Relaxed structures: Mn3Cd on amorphous SiO2

The learned potential PET-MAD made the oxide and the electrode by melting and quenching. DFT then relaxed the atoms toward forces of 0.1 eV/Å.

A periodic stack of oxide and electrode (Cd21Mn63O68Si34), relaxed in r2SCAN:
186
Lattice="10.5 0 0 0 10.5 0 0 0 26.1477" pbc="T T T"
O 4.102 0.324 0.134
Si 4.44 1.912 0.06
O 3.031 2.686 0.066
O 0.66 3.846 0.091
O 2.85 8.327 0.108
Si 1.262 7.976 0.281
O 0.847 6.406 0.376
O 7.317 4.048 0.531
O 5.439 8.583 0.455
O 7.838 9.764 0.649
Si 3.993 9.311 0.705
Si 1.835 3.218 0.989
O 5.456 2.289 1.26
Si 6.776 8.779 1.353
O 0.728 8.914 1.485
Si 6.839 3.013 1.728
O 7.565 7.377 1.708
O 1.167 2.008 1.81
O 7.982 1.889 2.045
O 2.473 4.278 2.034
O 3.716 9.452 2.289
O 6.26 9.285 2.8
O 9.481 10.186 2.894
Si 0.473 9.493 2.992
O 6.471 3.794 3.116
Si 8.71 1.092 3.291
Si 7.737 7.054 3.272
Si 0.973 1.793 3.407
Si 4.795 9.637 3.478
O 1.376 0.221 3.601
Si 2.565 4.273 3.65
O 9.93 2.032 3.826
O 8.685 5.787 3.805
O 0.912 8.209 3.91
O 5.019 0.631 3.994
O 6.306 6.881 4.036
O 4.086 4.228 4.147
O 1.819 5.632 4.115
O 1.855 2.904 4.191
O 8.613 8.091 4.24
O 7.642 0.883 4.458
Si 5.606 3.811 4.505
O 4.249 8.754 4.688
Si 1.401 6.996 4.866
Si 6.158 0.948 5.147
Si 9.063 6.762 5.111
O 5.791 2.504 5.406
O 6.077 4.884 5.622
Si 6.335 6.453 5.612
O 0.029 6.644 5.729
O 2.547 7.356 5.929
O 7.876 6.618 6.243
Si 3.91 8.297 6.22
O 6.057 10.492 6.391
O 5.216 7.23 6.474
Cd 9.402 1.372 8.325
Cd 4.388 4.541 8.362
Cd 1.37 6.178 8.394
Cd 6.347 0.219 8.484
Cd 3.386 9.389 8.525
Cd 8.658 5.831 8.565
Cd 2.475 1.726 8.768
Cd 7.245 3.171 8.784
Cd 5.447 7.415 8.911
Cd 0.329 9.278 8.917
Mn 0.02 3.673 9.508
Mn 2.303 4.009 10.024
Mn 4.787 2.714 10.232
Mn 6.258 5.245 10.259
Mn 0.387 1.112 10.522
Mn 3.235 6.001 10.467
Mn 4.414 0.627 10.607
Mn 8.703 10.174 10.592
Mn 7.685 7.263 10.697
Mn 9.919 7.296 10.695
Mn 1.909 7.787 10.66
Mn 8.843 4.586 10.847
Mn 0.677 5.472 10.816
Mn 6.445 9.1 10.77
Mn 2.249 10.361 10.791
Mn 6.777 1.14 10.925
Mn 8.72 2.178 11.039
Mn 4.04 8.648 11.296
Mn 6.71 3.461 11.488
Mn 5.342 6.827 11.487
Mn 2.793 2.402 11.585
Mn 0.38 3.101 11.636
Mn 0.047 9.381 11.6
Mn 4.54 4.513 11.884
Mn 7.404 5.639 12.33
Mn 2.125 4.578 12.409
Mn 5.679 10.278 12.404
Mn 4.984 2.215 12.622
Mn 8.107 9.863 12.581
Mn 1.369 0.905 12.726
Mn 2.253 8.967 12.685
Mn 9.648 1.188 12.848
Mn 9.927 5.398 12.783
Mn 3.25 6.637 12.836
Mn 0.962 7.098 12.767
Mn 9.026 7.58 12.781
Mn 3.615 0.338 12.955
Mn 8.596 3.557 12.999
Mn 6.72 8.028 12.981
Mn 7.264 1.537 13.282
Mn 5.475 6.211 13.702
Mn 4.39 8.517 13.714
Mn 0.552 3.194 13.829
Mn 10.495 9.412 13.751
Mn 2.656 2.492 14.023
Mn 6.442 3.74 13.966
Mn 4.024 4.252 13.977
Mn 1.704 5.279 14.426
Mn 7.887 5.935 14.437
Mn 6.108 10.128 14.523
Mn 1.99 7.901 14.743
Mn 8.248 8.538 14.743
Mn 2.268 10.224 14.708
Mn 8.624 0.232 14.8
Mn 5.034 1.717 14.765
Mn 10.247 7.084 14.761
Mn 0.446 1.077 14.934
Mn 8.946 2.643 14.95
Mn 9.776 4.897 15.018
Mn 3.809 6.377 15.2
Mn 6.213 7.663 15.307
Mn 5.874 5.06 15.59
Mn 6.96 1.859 15.659
Cd 4.09 9.101 16.36
Cd 0.129 9.24 16.448
Cd 0.783 3.32 16.606
Cd 2.818 1.305 16.713
Cd 3.585 4.049 16.684
Cd 1.287 6.264 16.873
Cd 8.403 6.88 16.932
Cd 7.913 4.044 17.007
Cd 7.043 9.773 17.018
Cd 9.236 1.241 17.288
Cd 5.282 6.633 17.632
O 2.337 10.241 20.063
O 2.355 2.592 20.236
O 3.662 5.092 20.223
O 6.895 0.894 20.325
O 3.961 7.848 20.349
O 8.962 9.607 20.576
O 4.852 2.788 20.729
O 4.64 0.07 20.843
Si 3.526 9.378 20.806
Si 1.958 1.148 20.865
Si 3.451 3.609 20.912
O 0.35 1.079 21.005
Si 5.555 1.397 21.118
Si 3.903 6.411 21.187
Si 7.628 10.29 21.27
Si 9.902 10.455 21.651
O 6.559 9.283 21.975
O 5.237 6.035 22.094
O 2.633 6.436 22.209
O 2.71 1.134 22.333
O 3.01 9.097 22.321
O 8.578 0.601 22.369
O 2.962 3.903 22.45
O 6.132 1.641 22.624
O 0.194 9.549 22.712
Si 2.634 5.248 23.334
Si 3.116 10.38 23.309
Si 5.927 9.199 23.495
Si 5.305 6.219 23.752
O 4.692 10.275 23.768
O 5.223 7.817 23.853
O 7.469 3.504 24.042
Si 6.525 2.19 24.092
O 1.234 5.249 24.135
O 3.929 5.527 24.305
Si 0.447 9.746 24.301
O 7.282 9.302 24.362
O 1.941 10.414 24.44
O 6.592 5.762 24.637
O 5.104 2.428 24.825
O 9.686 0.005 24.988
O 0.535 8.324 25.022
O 7.348 1.228 25.094
Si 7.674 4.648 25.188
O 9.208 5.242 25.193
Si 8.099 10.332 25.302
Si 0.322 5.234 25.5

A periodic stack of oxide and electrode (Cd21Mn63O68Si34), relaxed in r2SCAN:
186
Lattice="10.5 0 0 0 10.5 0 0 0 26.8613" pbc="T T T"
O 2.907 4.365 0.481
O 5.513 9.349 0.728
O 10.267 8.338 0.937
Si 6.91 8.562 0.875
Si 0.744 7.064 1.14
O 8.057 9.637 1.23
Si 4.466 10.48 1.201
O 10.394 5.701 1.405
O 10.283 0.374 1.833
O 1.914 2.119 1.795
O 3.21 9.668 1.831
Si 2.664 3.583 1.905
Si 9.523 9.445 1.88
O 6.75 7.416 2.045
O 5.199 1.088 2.134
O 10.116 3.087 2.287
O 1.662 7.54 2.403
Si 0.475 1.694 2.477
Si 0.098 4.614 2.596
O 4.043 3.343 2.706
O 4.193 7.347 2.741
O 1.708 4.51 2.837
Si 2.955 8.405 2.811
Si 5.678 7.742 3.213
Si 4.779 2.052 3.355
O 9.285 8.855 3.383
O 5.785 9.378 3.522
O 9.883 5.321 3.831
O 0.717 1.243 4.032
O 6.029 2.657 4.21
O 3.844 1.178 4.343
O 2.849 9.076 4.283
O 8.762 2.693 4.521
O 5.943 7.412 4.807
O 7.472 4.928 4.872
Si 7.282 3.286 4.963
Si 9.054 8.757 4.99
Si 8.981 5.549 5.131
Si 6.053 9.053 5.128
Si 3.421 10.336 5.153
O 9.062 7.16 5.44
Si 0.595 0.605 5.527
O 7.603 9.38 5.492
O 10.212 9.725 5.607
O 4.811 9.794 5.904
O 2.121 0.284 6.044
Si 9.241 2.871 6.116
O 9.678 4.495 6.251
O 10.367 1.769 6.447
O 7.618 2.836 6.551
Cd 0.46 5.278 8.226
Cd 3.515 6.156 8.357
Cd 6.684 8.147 8.649
Cd 10.127 8.083 8.646
Cd 6.502 1.002 8.891
Cd 6.192 5.365 9.057
Cd 2.277 9.191 9.224
Cd 2.415 1.651 9.403
Mn 10.473 0.207 9.975
Mn 9.016 1.74 10.207
Mn 4.223 3.684 10.157
Mn 2.066 4.381 10.191
Mn 8.483 4.486 10.215
Mn 10.477 3.594 10.339
Mn 8.53 9.633 10.281
Mn 1.843 6.73 10.381
Mn 4.451 7.915 10.472
Mn 6.534 3.158 10.61
Mn 10.301 5.923 10.729
Mn 8.431 7.496 10.726
Mn 6.023 9.607 10.768
Mn 4.139 5.685 10.961
Mn 4.781 1.688 11.111
Mn 0.263 8.527 11.212
Mn 3.813 10.114 11.32
Mn 6.432 7.087 11.402
Mn 7.314 1.078 11.475
Mn 1.672 0.081 11.63
Mn 2.109 2.826 11.811
Mn 0.083 1.984 11.9
Mn 2.675 8.018 11.903
Mn 8.438 3.143 12.007
Mn 6.523 4.902 11.977
Mn 8.619 5.747 12.303
Mn 9.547 10.458 12.264
Mn 2.322 5.314 12.488
Mn 7.431 9.206 12.463
Mn 4.189 3.834 12.629
Mn 0.607 6.738 12.708
Mn 5.498 0.197 12.807
Mn 0.11 4.276 12.796
Mn 6.064 2.603 13.031
Mn 4.582 6.263 12.989
Mn 9.21 8.052 13.146
Mn 5.045 8.456 13.069
Mn 3.589 1.567 13.218
Mn 0.929 9.146 13.272
Mn 3.148 9.912 13.639
Mn 7.734 1.034 13.723
Mn 7.03 6.971 13.692
Mn 1.192 0.873 13.761
Mn 9.72 2.064 13.977
Mn 1.942 3.227 14.004
Mn 8.068 3.866 13.953
Mn 2.784 7.448 14.031
Mn 5.879 4.812 14.25
Mn 9.25 5.91 14.376
Mn 9.473 9.893 14.506
Mn 3.482 5.139 14.634
Mn 6.814 9.291 14.579
Mn 1.101 5.484 14.675
Mn 5.479 0.67 14.891
Mn 4.477 3.018 14.892
Mn 0.304 7.724 14.999
Mn 5.379 7.126 15.204
Mn 6.705 2.821 15.344
Mn 10.072 3.826 15.256
Mn 4.212 9.126 15.284
Mn 8.199 7.896 15.545
Mn 1.673 9.346 15.455
Mn 7.546 5.41 15.625
Cd 2.975 1.159 15.929
Cd 7.962 0.622 16.445
Cd 0.243 1.302 16.384
Cd 2.688 6.905 16.636
Cd 2.075 3.87 16.675
Cd 5.09 4.815 16.896
Cd 9.988 6.039 17.008
Cd 10.055 9.058 17.238
Cd 6.012 9.21 17.281
Cd 8.367 3.486 17.375
Cd 5.389 1.773 17.479
Cd 3.142 9.512 17.838
Cd 7.133 6.722 17.857
O 0.457 3.662 19.477
O 2.771 2.571 20.229
O 5.254 1.422 20.457
Si 1.184 2.581 20.521
O 6.416 6.119 20.454
O 0.609 1.065 20.587
O 0.329 8.786 20.663
Si 0.004 4.613 20.771
O 8.884 4.685 20.78
Si 4.198 2.611 20.959
O 4.864 4.063 20.966
O 0.554 6.127 21.045
Si 7.84 5.831 21.265
O 8.696 7.197 21.338
Si 10.298 7.491 21.512
Si 0.492 10.212 21.478
Si 5.559 5.334 21.665
O 0.759 3.559 21.793
Si 5.187 0.752 21.969
O 4.468 9.808 22.101
O 1.831 10.086 22.385
O 9.627 10.236 22.391
O 4.111 1.937 22.458
O 6.976 5.172 22.52
O 4.436 6.018 22.578
O 6.554 0.841 22.822
O 10.45 7.909 23.104
Si 3.183 9.569 23.098
O 3.089 8.012 23.519
Si 9.489 9.144 23.617
O 0.176 2.085 23.921
Si 4.126 6.838 23.948
O 8.047 8.442 23.857
O 5.53 7.525 24.399
O 3.473 10.417 24.429
Si 6.643 0.953 24.454
O 8.114 1.519 24.87
Si 6.787 8.414 24.882
O 9.894 10.084 24.897
Si 9.721 1.222 24.977
O 5.349 1.802 24.961
O 2.644 2.288 25.116
O 3.466 5.843 25.065
O 6.4 9.974 25.056
Si 1.091 2.731 25.158
Si 3.844 1.226 25.296
O 1.201 4.348 25.37
Si 2.322 5.301 26.115
O 0.066 1.927 26.229
O 7.238 7.841 26.328
O 1.66 6.672 26.712
O 3.859 0.79 26.829

A periodic stack of oxide and electrode (Cd21Mn63O68Si34), relaxed in r2SCAN:
186
Lattice="10.5 0 0 0 10.5 0 0 0 26.8457" pbc="T T T"
O 2.916 6.603 0.043
O 3.234 2.068 0.063
Si 2.323 5.132 0.315
Si 0.949 9.365 0.504
O 10.432 1.891 0.556
O 0.747 5.323 0.7
Si 10.152 6.529 0.699
O 0.425 7.914 0.914
O 3.103 4.257 1.463
O 5.624 7.987 1.476
Si 3.157 2.619 1.602
O 0.905 10.317 1.808
O 9.054 6.447 1.874
Si 0.459 1.367 2.014
O 4.378 1.902 2.383
O 1.786 2.211 2.378
O 6.221 10.387 2.585
Si 6.077 8.757 2.822
O 9.808 1.494 3.156
Si 5.453 1.138 3.327
O 7.504 8.101 3.326
Si 8.653 6.922 3.366
O 4.783 8.536 3.803
O 6.363 2.354 3.909
O 8.055 5.603 4.086
O 10.038 7.275 4.193
O 2.428 10.12 4.465
O 4.844 0.415 4.655
Si 9.604 1.907 4.727
O 9.692 3.532 4.784
Si 3.951 9.549 4.777
O 3.819 4.291 5.086
O 1.475 5.507 5.247
Si 8.695 4.722 5.283
O 0.324 1.153 5.488
O 8.159 1.561 5.473
Si 6.809 2.559 5.466
Si 0.29 6.617 5.508
Si 1.815 0.527 5.703
O 2.852 1.773 5.895
O 7.41 3.993 5.948
Si 3.858 3.002 6.143
Si 2.841 5.208 6.093
O 9.572 5.742 6.213
O 3.779 8.811 6.196
O 5.409 2.485 6.356
O 0.984 7.777 6.375
O 3.172 6.536 6.947
O 1.745 10.052 7
Si 2.458 8.256 7.092
O 3.018 3.96 7.246
Cd 0.121 10.439 8.539
Cd 1.025 2.882 9.161
Cd 3.851 5.782 9.237
Cd 9.231 4.447 9.602
Cd 10.171 7.104 9.605
Cd 8.14 9.23 9.691
Cd 2.276 8.224 9.783
Cd 6.213 3.727 10.012
Cd 2.453 0.621 10.23
Cd 5.042 8.256 10.19
Cd 6.015 0.755 10.328
Cd 8.954 1.695 10.398
Cd 3.383 3.357 10.638
Cd 7.086 6.303 10.845
Mn 1.367 5.302 11.075
Mn 0.063 9.507 11.09
Mn 0.311 3.45 11.902
Mn 8.026 3.83 12.041
Mn 9.687 5.68 12.015
Mn 3.249 6.1 12.032
Mn 9.008 7.805 12.02
Mn 6.69 9.108 12.021
Mn 0.93 7.385 12.059
Mn 4.258 10.323 12.179
Mn 0.386 1.004 12.277
Mn 8.566 10.251 12.271
Mn 5.287 2.593 12.373
Mn 1.91 9.649 12.445
Mn 6.982 1.255 12.841
Mn 2.56 1.513 12.82
Mn 5.471 4.822 12.836
Mn 4.01 8.207 12.792
Mn 9.133 2.049 13.249
Mn 3.067 3.767 13.219
Mn 5.981 7.202 13.297
Mn 1.305 5.386 13.509
Mn 7.776 5.88 13.531
Mn 10.276 9.151 13.471
Mn 9.581 4.303 13.805
Mn 2.16 7.7 13.909
Mn 7.999 8.476 13.875
Mn 4.705 1.198 13.964
Mn 0.969 2.998 14.029
Mn 7.182 3.587 14.046
Mn 5.844 9.741 13.984
Mn 3.839 5.83 14.21
Mn 9.975 6.856 14.217
Mn 3.218 9.942 14.483
Mn 8.714 0.212 14.621
Mn 0.698 0.682 14.577
Mn 4.859 3.429 14.747
Mn 6.675 1.557 15.095
Mn 2.819 1.937 15.09
Mn 4.814 7.878 15.121
Mn 5.908 5.474 15.214
Mn 1.101 9.056 15.391
Mn 9.12 2.409 15.496
Mn 2.578 4.287 15.51
Mn 8.265 5.028 15.629
Mn 7.441 7.246 15.598
Mn 0.183 4.668 15.715
Mn 1.766 6.574 15.767
Mn 9.353 8.832 15.828
Mn 6.959 9.559 15.906
Mn 4.763 10.189 16.165
Mn 0.773 2.458 16.285
Mn 6.73 3.321 16.441
Mn 10.054 6.754 16.502
Mn 2.159 0.361 16.591
Mn 4.683 1.741 16.563
Mn 3.885 6.326 16.56
Mn 3.115 8.552 16.704
Mn 10.139 0.176 16.758
Mn 7.91 0.783 16.828
Mn 4.386 4.214 16.908
Mn 2.91 2.499 17.404
Mn 0.981 8.472 17.396
Cd 9.18 3.758 17.851
Cd 5.515 8.186 17.895
Cd 1.728 5.019 18.003
Cd 6.593 5.568 17.965
Cd 8.333 7.968 18.19
O 8.973 0.542 18.415
Cd 3.676 0.056 18.733
Cd 5.539 2.781 18.97
Si 9.075 0.8 19.993
O 9.674 2.346 20.157
O 10.122 10.194 20.597
O 10.392 7.437 20.727
O 7.665 0.737 20.794
O 0.328 4.678 20.905
O 5.07 -0.001 20.994
Si 6.129 1.353 21.015
Si 10.107 3.271 21.402
Si 10.152 8.87 21.525
Si 0.351 6.151 21.641
O 1.828 6.528 22.211
O 3.497 8.586 22.154
O 8.685 8.762 22.16
O 8.829 3.729 22.319
Si 4.722 9.624 22.343
O 0.549 2.381 22.386
O 6.058 1.819 22.624
O 0.885 8.942 22.596
O 6.076 8.829 22.74
O 9.801 6.07 22.883
Si 2.18 7.977 22.887
Si 7.587 8.814 23.317
O 4.268 0.176 23.501
Si 9.226 4.711 23.568
Si 5.167 1.471 23.938
Si 0.467 2.503 24.01
O 7.747 7.526 24.244
O 7.857 10.128 24.212
O 10.489 4.025 24.331
O 4.301 2.729 24.473
O 2.42 7.783 24.475
O 8.002 4.999 24.57
O 9.876 1.558 24.711
O 1.859 2.079 24.658
O 5.965 1.027 25.274
Si 7.946 6.417 25.372
Si 3.034 2.809 25.474
Si 7.195 0.066 25.625
O 2.57 4.327 25.77
O 4.665 8.131 25.797
Si 3.081 7.912 25.952
O 9.362 6.556 26.135
Si 9.782 0.987 26.216
O 10.483 10.025 26.23
O 6.713 6.562 26.405
O 8.216 0.892 26.545
O 6.88 9.233 26.46
O 2.432 9.177 26.729
Si 5.952 7.957 26.752

A periodic stack of oxide and electrode (Cd21Mn63O68Si34), relaxed in r2SCAN:
186
Lattice="10.5 0 0 0 10.5 0 0 0 26.1256" pbc="T T T"
Si 7.896 4.242 0.306
O 6.621 5.236 0.26
Si 5.075 5.643 0.545
O 3.203 2.28 0.838
O 0.658 3.072 0.796
O 9.262 4.982 0.758
O 9.076 9.757 1.224
O 7.684 3.041 1.379
O 1.25 5.587 1.377
O 4.901 7.028 1.376
Si 3.914 8.307 1.408
Si 0.105 4.442 1.476
O 4.464 4.5 1.503
Si 4.081 3.018 1.97
O 2.461 7.87 1.975
O 5.422 2.144 2.182
O 10.295 7.614 2.172
Si 1.239 6.892 2.346
O 4.537 9.451 2.36
Si 9.632 9.028 2.563
Si 6.903 2.546 2.707
O 10.308 4.252 3.069
O 3.154 3.169 3.284
O 0.321 9.781 3.361
O 7.76 1.376 3.478
O 8.338 8.962 3.527
O 6.686 3.717 3.831
O 1.031 1.646 3.937
O 1.276 6.317 3.875
O 7.603 6.435 3.868
Si 4.811 9.642 3.927
O 5.266 0.649 4.323
Si 0.428 5.016 4.376
Si 7.399 7.989 4.385
O 5.897 8.544 4.415
Si 2.166 2.686 4.452
Si 0.493 0.277 4.617
O 3.421 9.536 4.75
Si 8.203 1.209 5.063
O 1.433 3.975 5.113
O 9.559 0.442 5.297
O 9.709 5.469 5.348
Si 6.919 3.562 5.436
Si 8.204 6.045 5.366
O 3.024 1.809 5.502
O 8.3 2.727 5.632
Si 3.03 0.2 5.85
Si 5.591 1.046 5.885
O 8.008 7.596 5.885
O 1.432 10.341 5.889
O 7.1 0.451 6.008
O 5.705 2.668 6.063
O 7.166 5.015 6.1
O 4.439 0.274 6.769
Cd 1.504 1.608 8.57
Cd 6.283 5.203 8.972
Cd 4.063 0.451 9.524
Cd 7.087 10.193 9.646
Cd 2.514 8.379 9.804
Cd 8.97 4.303 9.997
Cd 6.645 2.477 10.16
Cd 7.808 7.149 10.29
Cd 9.719 9.249 10.255
Cd 4.235 3.978 10.457
Cd 1.477 3.589 10.633
Cd 0.234 6.326 10.575
Cd 9.544 1.657 10.936
Cd 1.507 0.191 11.1
Cd 5.149 8.086 11.072
Cd 2.874 6.218 11.693
Mn 5.49 0.378 11.767
Mn 6.64 5.042 11.754
Mn 3.596 1.615 12.145
Mn 1.06 8.337 12.201
Mn 7.561 9.275 12.197
Mn 7.322 1.107 12.514
Mn 7.957 3.368 12.503
Mn 9.326 7.728 12.562
Mn 5.468 2.908 12.682
Mn 10.296 3.847 12.712
Mn 8.747 5.571 12.692
Mn 1.091 1.984 12.947
Mn 3.139 3.666 12.933
Mn 3.516 9.858 12.892
Mn 6.941 7.105 13.02
Mn 9.675 10.226 12.978
Mn 5.009 5.27 13.187
Mn 0.537 6.068 13.357
Mn 5.755 9.227 13.501
Mn 4.448 7.459 13.744
Mn 9.362 1.833 13.786
Mn 2.239 7.792 13.913
Mn 1.372 10.306 13.882
Mn 5.193 1.026 14.111
Mn 6.994 4.929 14.332
Mn 10.462 8.38 14.305
Mn 2.886 1.765 14.427
Mn 1.426 4 14.428
Mn 2.927 5.617 14.414
Mn 7.573 0.282 14.537
Mn 7.107 2.614 14.45
Mn 8.169 8.735 14.565
Mn 8.784 6.503 14.747
Mn 4.698 3.228 14.838
Mn 9.412 4.17 14.889
Mn 3.592 9.731 15.028
Mn 6.2 7.231 15.178
Mn 0.524 2.045 15.272
Mn 0.855 6.294 15.447
Mn 9.931 10.455 15.39
Mn 5.003 5.421 15.564
Mn 5.726 9.546 15.718
Mn 3.436 7.405 15.919
Mn 1.607 8.802 15.917
Mn 8.725 1.971 16.156
Mn 1.886 0.466 16.279
Mn 4.241 1.139 16.433
Mn 6.443 1.236 16.366
Mn 6.805 3.599 16.397
Mn 9.839 8.143 16.445
Mn 2.558 2.917 16.477
Mn 0.526 4.223 16.647
Mn 2.889 5.06 16.559
Mn 7.514 7.956 16.733
Mn 7.32 5.661 16.839
Mn 9.396 5.919 16.868
Mn 8.125 10.125 16.866
Mn 4.702 3.423 17.272
Mn 9.053 3.551 17.471
Mn 0.349 2.031 17.558
Mn 0.16 10.097 17.564
Cd 5.155 7.147 17.885
Cd 1.354 6.91 17.985
Cd 3.266 9.37 18.013
Mn 2.704 1.6 18.104
O 6.452 4.578 18.298
Mn 9.231 0.958 18.382
Cd 5.976 10.039 18.467
Cd 8.88 8.324 18.887
Si 3.734 3.688 19.341
Si 6.544 4.365 19.903
O 2.664 2.322 19.988
O 2.57 4.677 20.135
O 7.872 3.416 20.185
O 5.105 3.768 20.358
O 0.088 3.526 20.519
O 9.374 1.187 20.617
Si 1.709 3.435 20.744
O 6.813 5.754 20.772
Si 9.18 2.826 20.912
O 0.366 9.283 20.962
O 9.011 7.19 21.098
Si 10.086 0.105 21.624
Si 7.725 6.476 21.88
Si 9.935 8.268 21.887
O 1.848 3.178 22.341
O 9.046 9.582 22.407
O 8.905 2.91 22.51
O 0.485 0.864 22.73
O 7.11 7.722 22.721
O 8.268 5.419 22.957
O 0.183 7.463 23.054
O 2.503 5.485 23.154
Si 8.981 4.115 23.588
Si 1.62 4.193 23.555
O 3.674 7.731 23.681
O 0.043 4.46 23.838
O 5.478 9.653 23.792
Si 6.766 8.619 24.024
O 1.445 9.415 24.213
Si 0.776 0.385 24.264
Si 3.076 6.385 24.348
Si 0.757 7.973 24.495
Si 4.577 8.612 24.683
O 8.198 3.682 24.932
O 7.834 9.376 24.925
O 2.268 3.771 24.968
O 9.902 0.333 25.106
O 1.737 1.334 25.091
O 5.902 7.686 25.058
O 1.755 6.91 25.153
O 4.15 5.703 25.334
O 10.037 8.192 25.512
Si 9.183 9.547 25.757
Si 1.944 2.615 26.034
O 3.797 8.978 26.048

A periodic stack of oxide and electrode (Cd21Mn63O68Si34), relaxed in r2SCAN:
186
Lattice="10.5 0 0 0 10.5 0 0 0 24.9832" pbc="T T T"
Si 7.003 4.146 0.225
O 9.434 2.005 0.291
Si 4.274 5.245 0.35
O 5.821 8.939 0.51
O 8.376 9.108 0.639
O 3.46 3.862 0.663
O 5.791 5.004 0.802
Si 0.768 6.395 0.775
O 9.643 6.492 0.825
Si 4.551 9.961 0.757
O 1.125 4.818 0.885
O 1.387 2.114 1.084
O 3.245 9.077 1.112
O 3.758 6.49 1.2
O 8.214 4.215 1.295
Si 2.04 3.588 1.393
Si 10.387 1.604 1.533
O 10.209 0.006 1.918
Si 8.852 5.562 1.886
O 1.485 7.3 1.942
Si 3.067 7.719 1.948
O 4.71 0.548 1.958
Si 8.727 9.766 2.086
O 7.806 0.546 2.448
O 7.638 6.362 2.574
O 9.948 2.527 2.787
O 2.158 3.598 3.014
O 10.019 5.296 2.964
O 6.167 2.418 3.255
O 8.436 8.704 3.32
Si 4.974 1.253 3.403
O 3.838 8.023 3.367
Si 7.279 1.296 3.783
O 3.927 5.515 3.769
Si 7.771 7.296 3.879
O 3.592 1.691 4.13
Si 4.588 6.939 4.341
O 6.019 0.353 4.358
Si 9.941 2.557 4.402
Si 2.377 2.749 4.381
Si 10.135 5.529 4.549
O 6.202 7.273 4.464
O 8.546 1.721 4.737
O 0.956 2.027 4.804
O 1.196 5.923 4.893
O 8.924 6.616 4.879
Si 2.792 5.47 5.011
O 9.795 4.025 5.112
O 2.755 3.904 5.484
O 3.678 6.7 5.745
Cd 6.91 2.711 7.741
Cd 5.364 0.325 7.766
Cd 9.533 3.791 8.311
Cd 3.524 8.793 8.301
Cd 9.203 6.911 9.009
Cd 7.027 5.092 9.443
Cd 4.089 6.193 9.412
Cd 1.017 10.277 9.734
Cd 1.585 7.341 9.915
Cd 8.746 9.555 9.879
Cd 1.971 2.881 10.121
Cd 6.291 8.042 10.125
Cd 6.916 1.132 10.225
Cd 4.831 3.384 10.297
Cd 3.723 0.469 10.451
Cd 9.67 1.973 10.771
Cd 10.488 5 10.774
Mn 3.07 5.028 11.706
Mn 5.505 5.713 11.701
Mn 7.189 3.525 11.847
Mn 8.096 6.308 11.765
Mn 9.921 7.711 11.776
Mn 3.936 8.224 11.911
Mn 1.608 8.927 12.124
Mn 5.724 9.887 12.136
Mn 1.347 1.046 12.234
Mn 10.029 10.033 12.249
Mn 5.502 1.749 12.395
Mn 7.772 9.07 12.441
Mn 1.607 6.448 12.544
Mn 3.437 2.466 12.575
Mn 0.978 3.308 12.626
Mn 8.048 1.107 12.83
Mn 6.175 7.413 12.756
Mn 9.069 3.631 12.88
Mn 3.241 10.436 12.997
Mn 5.111 4.236 13.225
Mn 10.112 5.679 13.378
Mn 3.932 6.459 13.515
Mn 7.325 5.22 13.571
Mn 2.642 4.381 13.815
Mn 10.074 1.651 13.905
Mn 8.488 7.307 13.869
Mn 2.523 8.199 13.921
Mn 6.819 2.762 14.009
Mn 0.115 8.066 13.996
Mn 4.82 8.805 14.042
Mn 9.009 9.834 14.246
Mn 1.017 10.274 14.171
Mn 6.67 0.168 14.259
Mn 4.621 0.931 14.364
Mn 2.05 1.947 14.414
Mn 0.503 3.977 14.776
Mn 5.861 6.557 14.91
Mn 4.214 2.994 14.974
Mn 1.849 6.177 14.958
Mn 7.015 8.585 14.98
Mn 8.759 4.13 15.172
Mn 3.058 9.93 15.345
Mn 8.326 1.418 15.524
Mn 10.096 6.294 15.514
Mn 3.994 5.289 15.667
Mn 6.197 4.262 15.785
Mn 3.906 7.624 15.891
Mn 10.46 2.301 16.049
Mn 7.78 6.094 15.986
Mn 1.183 8.541 15.95
Mn 8.98 8.304 16.118
Mn 10.198 10.344 16.078
Mn 6.049 1.743 16.205
Mn 2.342 3.421 16.265
Mn 5.252 9.756 16.287
Mn 1.573 0.769 16.474
Mn 3.716 1.331 16.585
Mn 7.719 10.274 16.682
Mn 7.893 3.192 16.785
Mn 6.294 8.002 17.041
Mn 4.577 3.521 17.129
Mn 5.495 5.99 17.242
Cd 10.313 4.484 17.581
Cd 2.461 6.034 17.701
Mn 5.746 0.69 17.873
Cd 3.093 9.184 17.945
Cd 10.416 7.436 18.169
O 7.502 0.056 18.586
Si 6.91 7.718 19.325
O 9.862 0.925 19.388
O 6.52 6.08 19.501
O 2.284 0.922 19.589
Si 8.31 0.683 19.818
O 5.024 1.476 19.868
O 1.942 4.791 20.122
Si 0.744 1.044 20.194
O 7.573 2.102 20.163
O 8.294 7.782 20.418
Si 3.568 1.179 20.582
O 6.117 8.647 20.561
O 5.76 3.935 20.696
Si 6.109 2.372 20.767
O 0.682 2.516 20.914
Si 6.644 5.28 20.906
Si 1.914 3.517 21.206
O 0.735 10.285 21.195
O 8.162 10.292 21.187
O 3.221 2.575 21.338
O 8.139 4.806 21.367
Si 2.095 5.846 21.397
O 3.562 6.474 21.367
Si 7.5 8.816 21.446
O 3.797 10.468 21.612
O 1.046 7.037 21.659
O 6.038 6.259 22.058
O 5.871 1.856 22.289
O 1.897 4.577 22.457
Si 4.588 6.726 22.59
Si 8.807 4.897 22.849
Si 0.665 10.111 22.782
O 8.297 1.996 22.93
O 9.435 6.357 22.997
Si 0.202 7.314 23.029
O 4.394 8.28 23.033
Si 3.656 9.729 23.043
O 7.35 8.569 23.085
O 10.188 8.856 23.09
O 9.944 3.782 23.27
O 2.081 9.611 23.349
O 0.271 1.073 23.353
Si 6.845 1.716 23.564
Si 9.686 2.226 23.694
O 4.213 5.707 23.79
O 7.564 4.817 23.863
O 6.935 0.294 24.23
O 4.247 0.118 24.276
O 1.164 6.974 24.297
Si 7.145 9.258 24.562
O 6.467 2.689 24.794
